Relaxed structures: AlP0.75Sb0.25/In0.3125Ga0.6875P on GaAs(001)

Each layer is strained to the substrate's lattice, and an alloy is one quasirandom cell.

A superlattice of the two layers (Al24Ga15In9P42Sb6), relaxed in r2SCAN:
96
Lattice="7.9917 0 0 0 7.9917 0 0 0 33.3437" pbc="T T T"
Al 0.146 3.98 0.631
Al 0.025 0.024 0.717
Al 3.842 4.013 0.708
Al 3.981 7.981 0.814
P 1.964 0.012 2.091
P 6.038 0.042 2.108
P 1.96 3.982 2.115
Sb 6.022 3.973 2.127
Al 1.875 6.003 3.36
Al 1.979 1.983 3.457
Al 6.172 6.15 3.534
Al 6.005 1.864 3.654
P 0.073 1.975 4.896
P 3.917 1.968 4.876
P 0.097 6.02 4.909
Sb 3.958 6.009 4.893
Al 0.165 0.009 6.246
Al 0.141 3.989 6.219
Al 3.843 3.842 6.332
Al 3.821 0.141 6.361
P 1.961 0.024 7.768
Sb 6.015 0.022 7.754
P 1.962 3.976 7.761
Sb 6.016 3.977 7.758
Al 1.967 1.979 9.112
Al 1.989 6.019 9.089
Al 6.008 1.999 9.407
Al 5.988 5.998 9.376
P 3.905 1.977 10.542
P 3.903 6.025 10.547
P 0.082 1.97 10.558
P 0.078 6.031 10.561
Al 0.161 3.98 11.793
Al 3.814 3.998 11.81
Al 0.043 0.031 11.936
Al 3.945 0.01 11.924
P 5.988 0.051 13.235
Sb 5.995 3.984 13.223
P 1.998 0.038 13.302
P 1.974 3.965 13.277
Al 1.887 5.991 14.519
Al 6.115 6.15 14.64
Al 2.009 2.007 14.683
Al 5.965 1.887 14.769
P 0.016 1.966 15.984
P 0.047 6.025 15.961
P 3.966 2.062 16.098
Sb 3.958 5.931 16.069
In 0.018 4 17.491
Ga 3.975 3.886 17.634
In 0.07 7.982 17.552
In 3.936 0.106 17.687
P 5.931 4.043 18.949
P 6.033 7.911 19.04
P 2.055 3.953 19.054
P 1.963 0.021 19.216
Ga 5.982 5.962 20.345
In 6.022 2.004 20.438
Ga 2.011 5.952 20.41
Ga 1.984 2.021 20.484
P 4.023 5.978 21.706
P 7.967 5.964 21.698
P 3.918 1.996 21.838
P 0.091 2.007 21.882
Ga 4.004 4.025 23.074
Ga 7.988 4.037 23.097
Ga -0.001 7.935 23.094
Ga 4 7.946 23.07
P 2.007 4.102 24.346
P 5.989 3.997 24.404
P 2.018 7.875 24.371
P 5.975 7.983 24.428
Ga 2.021 5.971 25.746
Ga 5.979 5.97 25.742
In 2.02 2.009 25.755
Ga 5.975 2.018 25.752
P 0.011 5.983 26.998
P 7.889 2 27.114
P 3.992 5.897 27.083
P 4.1 2.103 27.202
In 4.02 7.954 28.548
In 0.008 4.033 28.59
Ga 4.005 4.045 28.575
In 7.981 7.947 28.567
P 2.109 4.006 30.033
P 5.896 4.125 29.991
P 5.991 7.875 30.085
P 2.015 7.989 30.06
Ga 2.045 1.983 31.35
In 5.961 2.029 31.398
Ga 2.027 6.016 31.373
Ga 5.973 5.976 31.449
P 0.126 1.992 32.718
P 0.032 6.002 32.716
P 3.881 1.978 32.836
P 3.97 6.019 32.774
